Relaxed structures: R32 Ni3S2(01-12) on I4/mmm Li2CN2(101)

3 cells of Ni3S2(01-12) on 4 of Li2CN2(101), with [2-201] along [010]; the film is strained by +4.7% and −3.9% in the plane and +0.0% along its normal. The learned potential PET-MAD placed the film on the substrate, for up to three pairs of terminations. DFT then relaxed up to 6 Å on each side of the interface, with the rest of the substrate held and the rest of the film rigid, and the same atoms of each slab alone.

The interface (24 C, 48 Li, 48 N, 45 Ni and 30 S atoms), relaxed in r2SCAN+rVV10:
195
Lattice="-7.2704 0 0 0 -9.4536 0 0 0 46.08" pbc="T T F"
Li -5.453 -5.177 6.801
Li -1.818 -5.177 6.801
Li -3.635 -0.45 6.801
Li 0 -0.45 6.801
N -7.268 -5.929 7.092
N -3.633 -5.929 7.092
N -5.45 -1.202 7.092
N -1.815 -1.202 7.092
C -7.269 -7.073 7.519
C -3.634 -7.073 7.519
C -5.452 -2.346 7.519
C -1.817 -2.346 7.519
N -3.635 -8.225 7.953
N 0 -8.225 7.953
N -5.453 -3.498 7.953
N -1.818 -3.498 7.953
Li -5.452 -9.054 8.354
Li -1.817 -9.054 8.354
Li -7.269 -4.327 8.354
Li -3.634 -4.327 8.354
Li -3.638 -8.313 10.015
Li -0.003 -8.313 10.015
Li -5.455 -3.586 10.015
Li -1.82 -3.586 10.015
N -5.454 -9.184 10.406
N -1.819 -9.184 10.406
N -3.637 -4.457 10.406
N -0.002 -4.457 10.406
C -3.636 -5.591 10.867
C -0.001 -5.591 10.867
C -5.454 -0.865 10.867
C -1.819 -0.865 10.867
N -3.635 -6.727 11.328
N 0 -6.727 11.328
N -5.453 -2 11.328
N -1.818 -2 11.328
Li -5.453 -7.605 11.693
Li -1.818 -7.605 11.693
Li -3.635 -2.879 11.693
Li 0 -2.879 11.693
Li -3.635 -6.906 13.371
Li 0 -6.906 13.371
Li -5.453 -2.18 13.371
Li -1.818 -2.18 13.371
N -5.453 -7.785 13.737
N -1.818 -7.785 13.737
N -3.635 -3.058 13.737
N 0 -3.058 13.737
C -5.453 -8.92 14.21
C -1.818 -8.92 14.21
C -3.635 -4.194 14.21
C 0 -4.194 14.21
N -3.635 -5.329 14.683
N 0 -5.329 14.683
N -5.453 -0.603 14.683
N -1.818 -0.603 14.683
Li -5.453 -6.207 15.049
Li -1.818 -6.207 15.049
Li -3.635 -1.481 15.049
Li 0 -1.481 15.049
Li -3.635 -5.509 16.727
Li 0 -5.509 16.727
Li -5.453 -0.782 16.727
Li -1.818 -0.782 16.727
N -5.453 -6.387 17.093
N -1.818 -6.387 17.093
N -3.635 -1.66 17.093
N 0 -1.66 17.093
C -5.453 -7.522 17.566
C -1.818 -7.522 17.566
C -3.635 -2.796 17.566
C 0 -2.796 17.566
N -5.453 -8.658 18.039
N -1.818 -8.658 18.039
N -3.635 -3.931 18.039
N 0 -3.931 18.039
Li -5.453 -4.81 18.405
Li -1.818 -4.81 18.405
Li -3.635 -0.083 18.405
Li 0 -0.083 18.405
Li -5.453 -8.838 20.083
Li -1.818 -8.838 20.083
Li -3.635 -4.111 20.083
Li 0 -4.111 20.083
N -0.005 -0.272 20.444
N -1.811 -4.978 20.454
N -5.458 -4.948 20.459
N -3.632 -0.272 20.456
C -5.464 -6.102 20.877
C -1.813 -6.117 20.911
C -3.614 -1.408 20.924
C -0.022 -1.391 20.951
N -5.468 -7.256 21.293
N -1.816 -7.255 21.37
N -3.599 -2.545 21.388
N -0.034 -2.51 21.458
Li -3.638 -8.112 21.719
Li -0.01 -8.112 21.691
Li -5.46 -3.352 21.775
Li -1.805 -3.429 21.799
Li -5.455 -7.416 23.299
Li -1.847 -7.429 23.431
Li -3.617 -2.711 23.431
Li -0.007 -2.658 23.546
N 0 -8.315 23.72
N -3.673 -8.197 23.762
N -5.455 -3.446 23.829
N -1.8 -3.613 23.939
C -3.635 -9.372 24.136
C -5.492 -4.64 24.132
C -0.007 -9.368 24.327
N -5.518 -5.823 24.419
C -1.797 -4.75 24.388
N -3.598 -1.08 24.498
N -1.794 -5.921 24.791
N -0.008 -0.998 24.941
Li -7.147 -6.674 25.039
Li -3.808 -6.62 25.025
Li -5.347 -1.859 25.077
Li -1.901 -1.844 25.179
Ni -1.782 -6.482 26.72
Ni -6.88 -0.406 26.831
Ni -4.288 -3.589 27.123
S -1.274 -8.497 27.359
S -3.608 -5.526 27.422
S -5.076 -8.562 27.453
S -0.108 -5.327 27.507
S -6.004 -2.31 27.459
S -2.588 -2.258 27.518
Ni -3.097 -0.147 28.046
Ni -5.492 -6.452 28.051
Ni -0.63 -3.277 28.079
Ni -6.81 -8.494 28.826
Ni -1.888 -5.334 28.882
Ni -4.335 -2.11 28.958
Ni -4.352 -8.057 29.54
Ni -6.745 -4.903 29.581
Ni -1.901 -1.738 29.569
S -6.134 -6.902 30.273
S -2.581 -6.885 30.323
S -1.276 -3.731 30.303
S -0.143 -0.577 30.323
S -3.704 -0.549 30.324
S -4.986 -3.719 30.35
Ni -0.72 -7.97 30.959
Ni -3.13 -4.816 30.973
Ni -5.568 -1.653 31.006
Ni -4.369 -6.85 31.698
Ni -6.793 -3.697 31.715
Ni -1.942 -0.54 31.706
Ni -1.952 -6.422 32.442
Ni -4.376 -3.271 32.442
Ni -6.799 -0.119 32.442
S -1.314 -8.406 33.145
S -3.738 -5.254 33.145
S -6.161 -2.103 33.145
S -5.017 -8.396 33.166
S -0.17 -5.245 33.166
S -2.593 -2.094 33.166
Ni -5.59 -6.35 33.827
Ni -0.743 -3.199 33.827
Ni -3.167 -0.048 33.827
Ni -6.816 -8.388 34.579
Ni -1.969 -5.237 34.579
Ni -4.393 -2.086 34.579
Ni -4.414 -7.954 35.306
Ni -6.837 -4.803 35.306
Ni -1.99 -1.652 35.306
S -6.211 -6.79 36.002
S -2.662 -6.782 36.005
S -5.086 -3.631 36.005
S -1.364 -3.639 36.002
S -3.788 -0.488 36.002
S -0.239 -0.48 36.005
Ni -0.826 -7.908 36.645
Ni -3.249 -4.757 36.645
Ni -5.673 -1.605 36.645
Ni -4.497 -6.752 37.519
Ni -6.921 -3.601 37.519
Ni -2.074 -0.45 37.519
Ni -1.981 -6.322 38.19
Ni -4.404 -3.171 38.19
Ni -6.828 -0.02 38.19
Ni -6.915 -6.963 38.677
Ni -2.068 -3.812 38.677
Ni -4.491 -0.661 38.677
S -1.26 -8.355 38.89
S -3.683 -5.204 38.89
S -6.107 -2.053 38.89
S -5.271 -8.161 39.162
S -0.424 -5.01 39.162
S -2.847 -1.859 39.162
Ni -3.236 -8.145 39.278
Ni -5.659 -4.994 39.278
Ni -0.812 -1.843 39.278

The strained slab of R32 Ni3S2(01-12) alone (45 Ni and 30 S atoms), relaxed in r2SCAN+rVV10:
75
Lattice="-7.2704 0 0 0 -9.4536 0 0 0 25.6" pbc="T T F"
S -1.126 -9.268 6.877
S -3.55 -6.117 6.877
S -5.973 -2.966 6.877
S -5.157 -8.858 7.16
Ni -1.784 -7.331 7.249
S -0.309 -5.707 7.16
Ni -4.208 -4.179 7.249
S -2.733 -2.556 7.16
Ni -6.631 -1.028 7.249
Ni -5.541 -6.567 7.614
Ni -0.694 -3.416 7.614
Ni -3.117 -0.265 7.614
Ni -6.907 -8.473 8.524
Ni -2.06 -5.322 8.524
Ni -4.483 -2.171 8.524
Ni -4.328 -8.089 9.11
Ni -6.751 -4.937 9.11
Ni -1.904 -1.786 9.11
S -6.152 -6.91 9.908
S -1.305 -3.758 9.908
S -3.728 -0.607 9.908
S -2.589 -6.882 9.988
S -5.013 -3.731 9.988
S -0.166 -0.58 9.988
Ni -0.749 -7.963 10.637
Ni -3.172 -4.812 10.637
Ni -5.596 -1.661 10.637
Ni -4.402 -6.874 11.317
Ni -6.825 -3.723 11.317
Ni -1.978 -0.572 11.317
Ni -1.988 -6.436 12.082
Ni -4.411 -3.284 12.082
Ni -6.835 -0.133 12.082
S -5.052 -8.41 12.806
S -1.35 -8.42 12.785
S -3.773 -5.268 12.785
S -0.205 -5.259 12.806
S -6.197 -2.117 12.785
S -2.629 -2.108 12.806
Ni -5.626 -6.364 13.467
Ni -0.779 -3.213 13.467
Ni -3.202 -0.062 13.467
Ni -6.852 -8.402 14.219
Ni -2.005 -5.251 14.219
Ni -4.428 -2.099 14.219
Ni -4.449 -7.968 14.946
Ni -6.873 -4.817 14.946
Ni -2.026 -1.666 14.946
S -6.247 -6.804 15.642
S -2.698 -6.796 15.646
S -1.4 -3.653 15.642
S -5.121 -3.645 15.646
S -3.823 -0.502 15.642
S -0.274 -0.494 15.646
Ni -0.861 -7.922 16.286
Ni -3.285 -4.771 16.286
Ni -5.708 -1.619 16.286
Ni -4.533 -6.766 17.159
Ni -6.956 -3.615 17.159
Ni -2.109 -0.464 17.159
Ni -2.016 -6.336 17.83
Ni -4.44 -3.185 17.83
Ni -6.863 -0.034 17.83
Ni -6.95 -6.978 18.317
Ni -2.103 -3.826 18.317
Ni -4.527 -0.675 18.317
S -1.295 -8.369 18.53
S -3.719 -5.218 18.53
S -6.142 -2.067 18.53
S -5.306 -8.175 18.802
S -0.459 -5.024 18.802
S -2.883 -1.873 18.802
Ni -3.271 -8.159 18.918
Ni -5.695 -5.008 18.918
Ni -0.848 -1.856 18.918

The interface (24 C, 48 Li, 48 N, 45 Ni and 30 S atoms), relaxed in r2SCAN+rVV10:
195
Lattice="-7.2704 0 0 0 -9.4536 0 0 0 46.08" pbc="T T F"
Li -5.453 -5.177 6.538
Li -1.818 -5.177 6.538
Li -3.635 -0.45 6.538
Li 0 -0.45 6.538
N -7.268 -5.929 6.83
N -3.633 -5.929 6.83
N -5.45 -1.202 6.83
N -1.815 -1.202 6.83
C -7.269 -7.073 7.256
C -3.634 -7.073 7.256
C -5.452 -2.346 7.256
C -1.817 -2.346 7.256
N -3.635 -8.225 7.69
N 0 -8.225 7.69
N -5.453 -3.498 7.69
N -1.818 -3.498 7.69
Li -5.452 -9.054 8.092
Li -1.817 -9.054 8.092
Li -7.269 -4.327 8.092
Li -3.634 -4.327 8.092
Li -3.638 -8.313 9.752
Li -0.003 -8.313 9.752
Li -5.455 -3.586 9.752
Li -1.82 -3.586 9.752
N -5.454 -9.184 10.144
N -1.819 -9.184 10.144
N -3.637 -4.457 10.144
N -0.002 -4.457 10.144
C -3.636 -5.591 10.604
C -0.001 -5.591 10.604
C -5.454 -0.865 10.604
C -1.819 -0.865 10.604
N -3.635 -6.727 11.065
N 0 -6.727 11.065
N -5.453 -2 11.065
N -1.818 -2 11.065
Li -5.453 -7.605 11.431
Li -1.818 -7.605 11.431
Li -3.635 -2.879 11.431
Li 0 -2.879 11.431
Li -3.635 -6.906 13.109
Li 0 -6.906 13.109
Li -5.453 -2.18 13.109
Li -1.818 -2.18 13.109
N -5.453 -7.785 13.474
N -1.818 -7.785 13.474
N -3.635 -3.058 13.474
N 0 -3.058 13.474
C -5.453 -8.92 13.947
C -1.818 -8.92 13.947
C -3.635 -4.194 13.947
C 0 -4.194 13.947
N -3.635 -5.329 14.421
N 0 -5.329 14.421
N -5.453 -0.603 14.421
N -1.818 -0.603 14.421
Li -5.453 -6.207 14.787
Li -1.818 -6.207 14.787
Li -3.635 -1.481 14.787
Li 0 -1.481 14.787
Li -3.635 -5.509 16.464
Li 0 -5.509 16.464
Li -5.453 -0.782 16.464
Li -1.818 -0.782 16.464
N -5.453 -6.387 16.83
N -1.818 -6.387 16.83
N -3.635 -1.66 16.83
N 0 -1.66 16.83
C -5.453 -7.522 17.303
C -1.818 -7.522 17.303
C -3.635 -2.796 17.303
C 0 -2.796 17.303
N -5.453 -8.658 17.776
N -1.818 -8.658 17.776
N -3.635 -3.931 17.776
N 0 -3.931 17.776
Li -5.453 -4.81 18.142
Li -1.818 -4.81 18.142
Li -3.635 -0.083 18.142
Li 0 -0.083 18.142
Li -5.453 -8.838 19.82
Li -1.818 -8.838 19.82
Li -3.635 -4.111 19.82
Li 0 -4.111 19.82
N -5.455 -5.005 20.189
N -1.828 -5.006 20.183
N -7.268 -0.218 20.201
N -3.622 -0.245 20.193
C -3.642 -1.386 20.644
C -0.02 -1.374 20.613
C -5.422 -6.136 20.668
C -1.819 -6.123 20.695
N -0.041 -2.53 21.024
N -5.391 -7.269 21.142
N -3.663 -2.526 21.098
N -1.807 -7.24 21.207
Li -5.482 -3.39 21.441
Li -1.855 -3.386 21.414
Li -7.242 -8.09 21.54
Li -3.589 -8.149 21.543
Li -0.059 -2.696 23.026
Li -5.372 -7.42 23.184
Li -3.712 -2.704 23.151
Li -1.748 -7.382 23.294
N -1.88 -3.584 23.44
N -5.547 -3.506 23.466
N -7.193 -8.179 23.628
N -3.553 -8.348 23.677
C -0.024 -9.373 23.915
C -5.417 -4.661 23.878
C -1.788 -4.65 24.024
C -3.637 -0.028 24.12
N -0.125 -1.106 24.179
N -5.289 -5.801 24.286
N -3.729 -1.192 24.538
N -1.7 -5.749 24.607
Li -5.714 -1.942 24.713
Li -1.761 -1.952 24.799
Li -7.013 -6.637 24.943
Li -3.623 -6.604 24.986
Ni -1.245 -4.927 26.347
Ni -3.852 -1.784 26.385
Ni -6.074 -4.502 27.159
Ni -5.522 -8.548 27.284
Ni -3.455 -7.562 27.538
Ni -1.583 -1.543 27.531
S -0.57 -3.373 27.586
S -5.405 -6.467 27.688
S -3.28 -0.163 27.658
S -4.428 -3.253 27.766
S -1.86 -6.262 27.863
S -7.148 -0.238 27.888
Ni -0.076 -7.377 28.473
Ni -2.534 -4.191 28.453
Ni -5.126 -1.148 28.466
Ni -6.229 -3.162 29.25
Ni -1.515 -9.298 29.277
Ni -3.831 -6.135 29.331
Ni -3.821 -2.665 29.929
Ni -6.256 -8.989 29.953
Ni -1.382 -5.811 29.975
S -4.49 -7.767 30.709
S -0.763 -7.793 30.687
S -6.901 -4.639 30.71
S -3.173 -4.607 30.708
S -5.621 -1.533 30.667
S -2.069 -1.461 30.692
Ni -0.212 -2.574 31.341
Ni -2.645 -8.859 31.373
Ni -5.057 -5.706 31.379
Ni -6.287 -7.754 32.102
Ni -1.44 -4.603 32.102
Ni -3.864 -1.452 32.102
Ni -3.87 -7.333 32.821
Ni -6.294 -4.182 32.821
Ni -1.447 -1.031 32.821
S -6.935 -9.308 33.546
S -3.232 -9.317 33.524
S -5.656 -6.166 33.524
S -2.088 -6.156 33.546
S -4.511 -3.005 33.546
S -0.809 -3.015 33.524
Ni -0.238 -7.262 34.206
Ni -2.662 -4.111 34.206
Ni -5.085 -0.959 34.206
Ni -1.489 -9.271 34.966
Ni -3.913 -6.119 34.966
Ni -6.336 -2.968 34.966
Ni -6.315 -8.872 35.663
Ni -1.468 -5.721 35.663
Ni -3.891 -2.57 35.663
S -0.825 -7.697 36.362
S -4.577 -7.634 36.416
S -7 -4.482 36.416
S -3.248 -4.546 36.362
S -5.672 -1.395 36.362
S -2.153 -1.331 36.416
Ni -2.736 -8.718 37.094
Ni -5.16 -5.567 37.094
Ni -0.313 -2.416 37.094
Ni -6.309 -7.697 37.803
Ni -1.462 -4.546 37.803
Ni -3.886 -1.394 37.803
Ni -3.972 -7.107 38.634
Ni -6.395 -3.956 38.634
Ni -1.548 -0.805 38.634
S -3.399 -9.151 39.171
S -5.822 -6 39.171
S -0.975 -2.849 39.171
S -7.268 -8.908 39.446
S -2.421 -5.756 39.446
S -4.844 -2.605 39.446
Ni -0.536 -6.763 39.53
Ni -2.959 -3.612 39.53
Ni -5.383 -0.461 39.53

The strained slab of R32 Ni3S2(01-12) alone (45 Ni and 30 S atoms), relaxed in r2SCAN+rVV10:
75
Lattice="-7.2704 0 0 0 -9.4536 0 0 0 26.88" pbc="T T F"
S -0.768 -6.125 7.054
S -4.722 -6.075 7.499
Ni -0.96 -0.768 7.649
Ni -6.431 -4.514 7.678
S -4.838 -2.817 7.672
Ni -4.568 -8.206 7.962
Ni -2.631 -6.698 7.972
S -2.874 -9.426 8.089
S -6.522 -9.123 8.124
Ni -1.625 -4.523 8.093
S -0.597 -2.77 8.079
Ni -2.776 -2.215 8.297
Ni -6.615 -6.947 8.423
Ni -3.901 -4.397 8.718
Ni -4.907 -0.996 8.888
Ni -1.286 -8.344 9.184
Ni -6.211 -3.033 9.595
Ni -4.321 -6.491 9.713
Ni -1.374 -5.906 10.185
Ni -6.282 -8.851 10.282
Ni -3.863 -2.748 10.465
S -3.313 -4.829 10.9
S -6.976 -4.635 11.049
S -5.676 -1.485 11.049
S -2.136 -1.571 11.134
S -4.523 -7.919 11.209
S -0.847 -7.786 11.18
Ni -2.626 -8.951 11.715
Ni -0.245 -2.605 11.73
Ni -5.144 -5.767 11.806
Ni -6.339 -7.802 12.502
Ni -1.492 -4.651 12.502
Ni -3.916 -1.499 12.502
Ni -3.922 -7.381 13.221
Ni -6.346 -4.229 13.221
Ni -1.499 -1.078 13.221
S -6.987 -9.355 13.946
S -3.284 -9.365 13.924
S -5.707 -6.213 13.924
S -2.14 -6.204 13.946
S -4.563 -3.053 13.946
S -0.861 -3.062 13.924
Ni -0.29 -7.309 14.606
Ni -2.713 -4.158 14.606
Ni -5.137 -1.007 14.606
Ni -1.541 -9.318 15.366
Ni -3.964 -6.167 15.366
Ni -6.388 -3.016 15.366
Ni -6.367 -8.92 16.063
Ni -1.52 -5.769 16.063
Ni -3.943 -2.618 16.063
S -4.628 -7.681 16.816
S -0.876 -7.745 16.762
S -3.3 -4.594 16.762
S -7.052 -4.53 16.816
S -5.723 -1.443 16.762
S -2.205 -1.379 16.816
Ni -2.788 -8.766 17.494
Ni -5.212 -5.615 17.494
Ni -0.365 -2.463 17.494
Ni -6.361 -7.744 18.203
Ni -1.514 -4.593 18.203
Ni -3.937 -1.442 18.203
Ni -4.024 -7.155 19.034
Ni -6.447 -4.003 19.034
Ni -1.6 -0.852 19.034
S -3.451 -9.199 19.572
S -5.874 -6.047 19.572
S -1.027 -2.896 19.572
S -0.049 -8.955 19.847
S -2.472 -5.804 19.847
S -4.896 -2.653 19.847
Ni -0.588 -6.811 19.93
Ni -3.011 -3.66 19.93
Ni -5.435 -0.508 19.93

The interface (24 C, 48 Li, 48 N, 45 Ni and 30 S atoms), relaxed in r2SCAN+rVV10:
195
Lattice="-7.2704 0 0 0 -9.4536 0 0 0 48" pbc="T T F"
Li -5.453 -5.177 6.835
Li -1.818 -5.177 6.835
Li -3.635 -0.45 6.835
Li 0 -0.45 6.835
N -7.268 -5.929 7.126
N -3.633 -5.929 7.126
N -5.45 -1.202 7.126
N -1.815 -1.202 7.126
C -7.269 -7.073 7.553
C -3.634 -7.073 7.553
C -5.452 -2.346 7.553
C -1.817 -2.346 7.553
N -3.635 -8.225 7.987
N 0 -8.225 7.987
N -5.453 -3.498 7.987
N -1.818 -3.498 7.987
Li -5.452 -9.054 8.389
Li -1.817 -9.054 8.389
Li -7.269 -4.327 8.389
Li -3.634 -4.327 8.389
Li -3.638 -8.313 10.049
Li -0.003 -8.313 10.049
Li -5.455 -3.586 10.049
Li -1.82 -3.586 10.049
N -5.454 -9.184 10.441
N -1.819 -9.184 10.441
N -3.637 -4.457 10.441
N -0.002 -4.457 10.441
C -3.636 -5.591 10.901
C -0.001 -5.591 10.901
C -5.454 -0.865 10.901
C -1.819 -0.865 10.901
N -3.635 -6.727 11.362
N 0 -6.727 11.362
N -5.453 -2 11.362
N -1.818 -2 11.362
Li -5.453 -7.605 11.728
Li -1.818 -7.605 11.728
Li -3.635 -2.879 11.728
Li 0 -2.879 11.728
Li -3.635 -6.906 13.406
Li 0 -6.906 13.406
Li -5.453 -2.18 13.406
Li -1.818 -2.18 13.406
N -5.453 -7.785 13.771
N -1.818 -7.785 13.771
N -3.635 -3.058 13.771
N 0 -3.058 13.771
C -5.453 -8.92 14.245
C -1.818 -8.92 14.245
C -3.635 -4.194 14.245
C 0 -4.194 14.245
N -3.635 -5.329 14.718
N 0 -5.329 14.718
N -5.453 -0.603 14.718
N -1.818 -0.603 14.718
Li -5.453 -6.207 15.084
Li -1.818 -6.207 15.084
Li -3.635 -1.481 15.084
Li 0 -1.481 15.084
Li -3.635 -5.509 16.761
Li 0 -5.509 16.761
Li -5.453 -0.782 16.761
Li -1.818 -0.782 16.761
N -5.453 -6.387 17.127
N -1.818 -6.387 17.127
N -3.635 -1.66 17.127
N 0 -1.66 17.127
C -5.453 -7.522 17.6
C -1.818 -7.522 17.6
C -3.635 -2.796 17.6
C 0 -2.796 17.6
N -5.453 -8.658 18.073
N -1.818 -8.658 18.073
N -3.635 -3.931 18.073
N 0 -3.931 18.073
Li -5.453 -4.81 18.439
Li -1.818 -4.81 18.439
Li -3.635 -0.083 18.439
Li 0 -0.083 18.439
Li -5.453 -8.838 20.117
Li -1.818 -8.838 20.117
Li -3.635 -4.111 20.117
Li 0 -4.111 20.117
N -5.457 -4.987 20.477
N -1.816 -4.969 20.481
N -7.265 -0.251 20.499
N -3.638 -0.243 20.497
C -1.805 -6.111 20.933
C -3.657 -1.392 20.928
C -5.461 -6.115 20.963
C -7.253 -1.393 20.95
N -1.796 -7.252 21.385
N -7.245 -2.535 21.4
N -3.672 -2.542 21.355
N -5.462 -7.24 21.454
Li -1.818 -3.358 21.747
Li -7.258 -8.117 21.826
Li -3.636 -8.08 21.787
Li -5.465 -3.415 21.768
Li -1.815 -7.32 23.431
Li -7.266 -2.697 23.447
Li -3.665 -2.728 23.373
Li -5.44 -7.3 23.56
N -3.621 -8.098 23.848
N -1.838 -3.458 23.781
N -7.258 -8.125 23.925
N -5.46 -3.605 23.899
C -3.683 -9.307 24.08
C -1.85 -4.611 24.214
C -7.242 -9.316 24.251
N -3.735 -1.048 24.307
N -1.854 -5.756 24.632
C -5.415 -4.633 24.551
N -7.237 -1.046 24.555
Li -1.86 -1.708 24.767
Li -5.44 -1.758 24.992
Li -3.533 -6.618 25.222
Li -0.119 -6.551 25.18
N -5.368 -5.71 25.167
S -4.954 -8.021 27.029
S -0.138 -4.582 27.035
S -2.484 -1.507 27.11
Ni -5.677 -5.932 27.171
Ni -3.193 -9.027 27.678
Ni -0.755 -2.648 27.671
Ni -6.51 -7.863 28.482
Ni -1.643 -4.698 28.562
Ni -4.088 -1.603 28.553
Ni -4.119 -7.278 29.018
Ni -6.474 -4.136 28.981
Ni -1.698 -0.978 29.124
S -5.93 -6.133 29.654
S -7.194 -9.34 29.831
S -3.513 -9.28 29.843
S -2.382 -6.203 29.82
S -4.773 -3.076 29.85
S -1.064 -2.984 29.832
Ni -0.517 -7.261 30.456
Ni -2.927 -4.117 30.509
Ni -5.356 -0.967 30.506
Ni -1.757 -9.277 31.23
Ni -4.197 -6.146 31.185
Ni -6.588 -3.003 31.203
Ni -6.601 -8.88 31.94
Ni -1.752 -5.741 31.941
Ni -4.179 -2.585 31.956
S -4.845 -7.696 32.653
S -1.123 -7.717 32.66
S -3.557 -4.589 32.66
S -7.268 -4.545 32.653
S -5.978 -1.423 32.668
S -2.421 -1.393 32.653
Ni -2.995 -8.801 33.314
Ni -5.419 -5.65 33.314
Ni -0.572 -2.499 33.314
Ni -6.644 -7.688 34.066
Ni -1.797 -4.536 34.066
Ni -4.221 -1.385 34.066
Ni -4.228 -7.266 34.785
Ni -6.651 -4.115 34.785
Ni -1.804 -0.964 34.785
S -3.589 -9.25 35.488
S -0.021 -9.241 35.51
S -6.013 -6.099 35.488
S -2.445 -6.09 35.51
S -4.868 -2.938 35.51
S -1.166 -2.948 35.488
Ni -0.604 -7.191 36.175
Ni -3.027 -4.04 36.175
Ni -5.451 -0.888 36.175
Ni -1.825 -9.217 36.928
Ni -4.249 -6.066 36.928
Ni -6.672 -2.915 36.928
Ni -6.671 -8.792 37.632
Ni -1.824 -5.641 37.632
Ni -4.247 -2.49 37.632
S -4.894 -7.617 38.345
S -1.224 -7.62 38.346
S -3.647 -4.469 38.346
S -0.047 -4.466 38.345
S -6.071 -1.318 38.346
S -2.471 -1.314 38.345
Ni -2.986 -8.7 39.05
Ni -5.409 -5.548 39.05
Ni -0.562 -2.397 39.05
Ni -6.821 -7.469 39.626
Ni -1.974 -4.317 39.626
Ni -4.397 -1.166 39.626
Ni -4.535 -7.462 40.466
Ni -6.959 -4.311 40.466
Ni -2.112 -1.16 40.466
S -3.652 -9.28 41.163
S -6.075 -6.129 41.163
S -1.228 -2.978 41.163

The strained slab of R32 Ni3S2(01-12) alone (45 Ni and 30 S atoms), relaxed in r2SCAN+rVV10:
75
Lattice="-7.2704 0 0 0 -9.4536 0 0 0 28" pbc="T T F"
S -4.913 -7.766 6.931
S -0.066 -4.615 6.931
S -2.49 -1.464 6.931
Ni -3.248 -8.998 7.556
Ni -5.671 -5.846 7.556
Ni -0.824 -2.695 7.556
Ni -6.487 -7.906 8.439
Ni -1.639 -4.755 8.439
Ni -4.063 -1.604 8.439
Ni -4.141 -7.278 8.988
Ni -6.565 -4.127 8.988
Ni -1.718 -0.975 8.988
S -3.528 -9.285 9.729
S -5.952 -6.134 9.729
S -1.105 -2.983 9.729
S -7.226 -9.358 9.754
S -2.38 -6.207 9.755
S -4.803 -3.056 9.755
Ni -0.523 -7.269 10.402
Ni -2.946 -4.118 10.401
Ni -5.37 -0.967 10.402
Ni -1.777 -9.283 11.135
Ni -4.2 -6.131 11.135
Ni -6.624 -2.98 11.135
Ni -6.62 -8.887 11.867
Ni -1.773 -5.736 11.867
Ni -4.196 -2.585 11.867
S -4.865 -7.693 12.582
S -1.148 -7.724 12.59
S -3.571 -4.573 12.59
S -0.018 -4.542 12.582
S -5.995 -1.421 12.59
S -2.442 -1.391 12.582
Ni -3.015 -8.799 13.242
Ni -5.439 -5.647 13.242
Ni -0.592 -2.496 13.242
Ni -6.665 -7.685 13.995
Ni -1.818 -4.534 13.995
Ni -4.241 -1.383 13.995
Ni -4.248 -7.264 14.714
Ni -6.671 -4.112 14.714
Ni -1.824 -0.961 14.714
S -3.61 -9.248 15.417
S -0.042 -9.238 15.439
S -6.033 -6.096 15.417
S -2.465 -6.087 15.439
S -4.889 -2.936 15.439
S -1.186 -2.945 15.417
Ni -0.624 -7.188 16.104
Ni -3.047 -4.037 16.104
Ni -5.471 -0.886 16.104
Ni -1.845 -9.215 16.856
Ni -4.269 -6.064 16.856
Ni -6.692 -2.912 16.856
Ni -6.691 -8.79 17.561
Ni -1.844 -5.638 17.561
Ni -4.267 -2.487 17.561
S -4.915 -7.614 18.273
S -1.244 -7.618 18.274
S -3.668 -4.466 18.274
S -0.068 -4.463 18.273
S -6.091 -1.315 18.274
S -2.491 -1.312 18.273
Ni -3.006 -8.697 18.979
Ni -5.43 -5.546 18.979
Ni -0.583 -2.394 18.979
Ni -6.841 -7.466 19.555
Ni -1.994 -4.315 19.555
Ni -4.417 -1.164 19.555
Ni -4.555 -7.459 20.395
Ni -6.979 -4.308 20.395
Ni -2.132 -1.157 20.395
S -3.672 -9.277 21.092
S -6.095 -6.126 21.092
S -1.248 -2.975 21.092
